Relaxed structures: P63mc ZnO(11-20) on Cmcm Ta3N5(001)

2 cells of ZnO(11-20) on 3 of Ta3N5(001), with [1-101] along [310]; the film is strained by +3.8% and −1.6% in the plane and −1.4% along its normal. The learned potential PET-MAD placed the film on the substrate, for up to three pairs of terminations. DFT then relaxed up to 6 Å on each side of the interface, with the rest of the substrate held and the rest of the film rigid, and the same atoms of each slab alone.

The interface (75 N, 56 O, 45 Ta and 56 Zn atoms), relaxed in r2SCAN+rVV10:
232
Lattice="5.811 5.1202 0 -5.811 5.1202 0 0 0 60.48" pbc="T T F"
N -1.94 2.02 6.942
N 1.934 2.02 6.942
N -0.003 7.14 6.942
Ta -0.003 1.461 7.208
Ta -1.94 6.581 7.208
Ta 1.934 6.581 7.208
N -1.939 4.817 7.665
N 1.935 4.817 7.665
N -0.002 9.937 7.665
Ta -1.938 3.241 8.768
Ta 1.936 3.241 8.768
Ta -0.001 8.361 8.768
N -0.001 2.507 8.877
N -1.938 7.627 8.877
N 1.936 7.627 8.877
N -1.935 4.658 10.275
N 1.939 4.658 10.275
N 0.002 9.778 10.275
N -1.938 1.987 10.679
N 1.937 1.987 10.679
N -0.001 7.107 10.679
Ta 0.002 1.381 10.877
Ta -1.935 6.501 10.877
Ta 1.939 6.501 10.877
Ta -1.937 3.752 12.089
Ta 1.937 3.752 12.089
Ta 0 8.872 12.089
N 0 3.158 12.229
N -1.937 8.278 12.229
N 1.937 8.278 12.229
N 0 0.482 12.697
N -1.937 5.602 12.697
N 1.937 5.602 12.697
Ta 0 2.016 14.041
N -1.937 2.694 14.041
N 1.937 2.694 14.041
Ta -1.937 7.136 14.041
Ta 1.937 7.136 14.041
N 0 7.814 14.041
N 0 0.482 15.385
N -1.937 5.602 15.385
N 1.937 5.602 15.385
N 0 3.158 15.852
N -1.937 8.278 15.852
N 1.937 8.278 15.852
Ta -1.937 3.752 15.992
Ta 1.937 3.752 15.992
Ta 0 8.872 15.992
Ta 0 1.369 17.225
Ta -1.937 6.489 17.225
Ta 1.937 6.489 17.225
N -1.937 1.963 17.365
N 1.937 1.963 17.365
N 0 7.083 17.365
N -1.937 4.639 17.833
N 1.937 4.639 17.833
N 0 9.759 17.833
N 0 2.426 19.177
Ta -1.937 3.104 19.177
Ta 1.937 3.104 19.177
N -1.937 7.547 19.177
N 1.937 7.547 19.177
Ta 0 8.224 19.177
N -1.937 4.639 20.521
N 1.937 4.639 20.521
N 0 9.759 20.521
N -1.937 1.963 20.988
N 1.937 1.963 20.988
N 0 7.083 20.988
Ta 0 1.369 21.128
Ta -1.937 6.489 21.128
Ta 1.937 6.489 21.128
Ta -1.937 3.752 22.361
Ta 1.937 3.752 22.361
Ta 0 8.872 22.361
N 0 3.158 22.501
N -1.937 8.278 22.501
N 1.937 8.278 22.501
N 0 0.482 22.969
N -1.937 5.602 22.969
N 1.937 5.602 22.969
Ta 0 2.016 24.313
N -1.937 2.694 24.313
N 1.937 2.694 24.313
Ta -1.937 7.136 24.313
Ta 1.937 7.136 24.313
N 0 7.814 24.313
N 0 0.482 25.657
N -1.937 5.602 25.657
N 1.937 5.602 25.657
N 0 3.158 26.124
N -1.937 8.278 26.124
N 1.937 8.278 26.124
Ta -1.937 3.752 26.264
Ta 1.937 3.752 26.264
Ta 0 8.872 26.264
Ta -0.011 1.386 27.47
Ta -1.932 6.492 27.472
Ta 1.941 6.498 27.486
N 1.937 1.968 27.637
N -1.93 1.973 27.679
N -0.003 7.106 27.658
N 1.837 4.633 28.062
N -1.961 4.651 28.125
N 0.093 9.788 28.087
N -1.924 7.503 29.421
N 1.96 7.627 29.417
N -0.028 2.416 29.52
Ta 1.914 3.103 29.467
Ta 0.019 8.315 29.485
Ta -1.954 3.204 29.571
N 2.238 4.625 30.58
N -0.474 9.82 30.755
N -1.726 4.757 30.953
Ta 1.982 6.317 31.145
Ta -1.89 6.624 31.179
N 0.113 7.152 31.168
Ta -0.095 1.343 31.283
N -2.044 1.941 31.264
N 1.951 1.947 31.271
Zn 4.707 4.42 32.708
Zn -0.712 4.485 32.663
O -0.358 2.643 33.03
O -5.086 5.375 33.04
O 1.069 5.466 32.957
O -1.51 7.64 33.01
Zn 1.555 2.16 33.188
Zn 0.484 7.352 33.202
Zn -1.826 2.104 34.261
Zn -3.829 4.656 34.33
O 3.906 5.242 34.333
O -1.871 5.072 34.359
O 1.978 7.802 34.375
Zn 2.029 4.74 34.49
O 2.136 2.784 34.84
Zn -1.958 6.981 34.796
Zn 4.926 4.675 35.942
O -0.947 2.601 36.017
Zn -0.88 4.567 36.017
O -4.783 5.194 36.035
O 0.976 5.247 36.082
Zn 1.085 7.219 36.078
O -0.8 7.804 36.092
Zn 0.918 2.038 36.166
Zn -1.895 2.038 37.644
Zn -3.778 4.64 37.63
Zn 2.027 4.62 37.634
O -1.884 5.213 37.608
O 3.924 5.179 37.597
O 2.04 2.644 37.687
Zn -1.884 7.199 37.658
O 2.056 7.779 37.668
Zn 1.012 2.065 39.228
O -0.876 2.641 39.228
Zn -0.887 4.624 39.227
Zn 4.925 4.624 39.227
O -4.806 5.201 39.227
O 1.005 5.201 39.227
Zn 1.012 7.185 39.228
O -0.876 7.761 39.228
Zn -1.893 2.065 40.821
O 2.03 2.641 40.821
Zn -3.792 4.624 40.82
Zn 2.019 4.624 40.82
O -1.9 5.201 40.82
O 3.911 5.201 40.82
Zn -1.893 7.185 40.821
O 2.03 7.761 40.821
Zn 1.012 2.065 42.413
O -0.876 2.641 42.414
Zn -0.887 4.624 42.413
Zn 4.925 4.624 42.413
O -4.806 5.201 42.412
O 1.005 5.201 42.412
Zn 1.012 7.185 42.413
O -0.876 7.761 42.414
Zn -1.893 2.065 44.006
O 2.03 2.641 44.007
Zn -3.792 4.624 44.005
Zn 2.019 4.624 44.005
O -1.9 5.201 44.005
O 3.911 5.201 44.005
Zn -1.893 7.185 44.006
O 2.03 7.761 44.007
Zn 1.012 2.065 45.599
O -0.876 2.641 45.6
Zn -0.887 4.624 45.598
Zn 4.925 4.624 45.598
O -4.806 5.201 45.598
O 1.005 5.201 45.598
Zn 1.012 7.185 45.599
O -0.876 7.761 45.6
Zn -1.893 2.065 47.192
O 2.03 2.641 47.193
Zn -3.792 4.624 47.191
Zn 2.019 4.624 47.191
O -1.9 5.201 47.191
O 3.911 5.201 47.191
Zn -1.893 7.185 47.192
O 2.03 7.761 47.193
Zn 1.012 2.065 48.785
O -0.876 2.641 48.785
Zn -0.887 4.624 48.784
Zn 4.925 4.624 48.784
O -4.806 5.201 48.784
O 1.005 5.201 48.784
Zn 1.012 7.185 48.785
O -0.876 7.761 48.785
Zn -1.907 2.054 50.347
Zn -3.776 4.613 50.346
Zn 2.035 4.613 50.346
Zn -1.907 7.174 50.347
O 2.016 2.63 50.381
O -1.888 5.191 50.38
O 3.923 5.191 50.38
O 2.016 7.75 50.381
Zn 0.98 2.056 52.014
O -0.893 2.64 51.958
Zn -0.852 4.617 52.015
Zn 4.959 4.617 52.015
O -4.79 5.199 51.958
O 1.021 5.199 51.958
Zn 0.98 7.176 52.014
O -0.893 7.76 51.958
Zn -2.111 1.935 53.292
Zn -3.573 4.494 53.292
Zn 2.238 4.494 53.292
Zn -2.111 7.056 53.292
O 1.996 2.661 53.542
O -1.87 5.221 53.541
O 3.941 5.221 53.541
O 1.996 7.781 53.542

The strained slab of P63mc ZnO(11-20) alone (56 O and 56 Zn atoms), relaxed in r2SCAN+rVV10:
112
Lattice="5.811 5.1202 0 -5.811 5.1202 0 0 0 34.56" pbc="T T F"
O 1.048 5.255 6.95
O -0.895 2.695 6.952
O -4.763 5.255 6.95
O -0.895 7.815 6.951
Zn 0.809 1.968 7.2
Zn -0.653 4.528 7.207
Zn 0.809 7.088 7.2
Zn -0.653 9.648 7.207
Zn -1.913 2.087 8.476
O 2.025 2.67 8.536
Zn -3.745 4.647 8.476
Zn 2.065 4.646 8.476
O -1.873 5.231 8.538
O 3.938 5.231 8.538
Zn -1.913 7.207 8.477
O 2.026 7.79 8.536
Zn 1.014 2.081 10.149
O -0.874 2.657 10.11
O -4.786 5.219 10.11
O 1.025 5.218 10.109
Zn 1.014 7.201 10.149
O -0.873 7.777 10.11
Zn -0.861 4.64 10.151
Zn 4.95 4.64 10.151
Zn -1.881 2.087 11.702
O 2.046 2.663 11.715
Zn -3.779 4.646 11.701
Zn 2.032 4.646 11.701
O -1.895 5.224 11.714
O 3.916 5.224 11.714
Zn -1.881 7.207 11.702
O 2.046 7.783 11.715
Zn 1.023 2.084 13.295
O -0.865 2.659 13.296
Zn -0.876 4.643 13.295
Zn 4.935 4.643 13.295
O -4.795 5.22 13.294
O 1.016 5.22 13.294
Zn 1.023 7.204 13.295
O -0.865 7.78 13.296
Zn -1.883 2.084 14.888
O 2.041 2.659 14.889
Zn -3.781 4.643 14.887
Zn 2.03 4.643 14.887
O -1.889 5.22 14.887
O 3.922 5.22 14.887
Zn -1.883 7.204 14.888
O 2.041 7.78 14.889
Zn 1.023 2.084 16.481
O -0.865 2.659 16.482
Zn -0.876 4.643 16.48
Zn 4.935 4.643 16.48
O -4.795 5.22 16.48
O 1.016 5.22 16.48
Zn 1.023 7.204 16.481
O -0.865 7.78 16.482
Zn -1.883 2.084 18.074
O 2.041 2.659 18.075
Zn -3.781 4.643 18.073
Zn 2.03 4.643 18.073
O -1.889 5.22 18.073
O 3.922 5.22 18.073
Zn -1.883 7.204 18.074
O 2.041 7.78 18.075
Zn 1.023 2.084 19.667
O -0.865 2.659 19.667
Zn -0.876 4.643 19.666
Zn 4.935 4.643 19.666
O -4.795 5.22 19.666
O 1.016 5.22 19.666
Zn 1.023 7.204 19.667
O -0.865 7.78 19.667
Zn -1.883 2.084 21.26
O 2.041 2.659 21.26
Zn -3.781 4.643 21.259
Zn 2.03 4.643 21.259
O -1.889 5.22 21.259
O 3.922 5.22 21.259
Zn -1.883 7.204 21.26
O 2.041 7.78 21.26
Zn 1.023 2.084 22.852
O -0.865 2.659 22.853
Zn -0.876 4.643 22.852
Zn 4.935 4.643 22.852
O -4.795 5.22 22.851
O 1.016 5.22 22.851
Zn 1.023 7.204 22.852
O -0.865 7.78 22.853
Zn -1.896 2.072 24.414
O 2.027 2.649 24.449
Zn -3.765 4.632 24.414
Zn 2.046 4.632 24.414
O -1.877 5.209 24.448
O 3.934 5.209 24.448
Zn -1.896 7.192 24.414
O 2.027 7.769 24.449
O -0.882 2.659 26.025
O -4.779 5.218 26.026
O 1.032 5.218 26.026
O -0.882 7.779 26.025
Zn 0.991 2.074 26.082
Zn -0.842 4.636 26.083
Zn 4.97 4.636 26.083
Zn 0.991 7.194 26.082
Zn -2.1 1.954 27.36
Zn -3.562 4.513 27.359
Zn 2.249 4.513 27.359
Zn -2.1 7.074 27.36
O 2.007 2.679 27.61
O -1.859 5.24 27.609
O 3.952 5.24 27.609
O 2.007 7.8 27.61
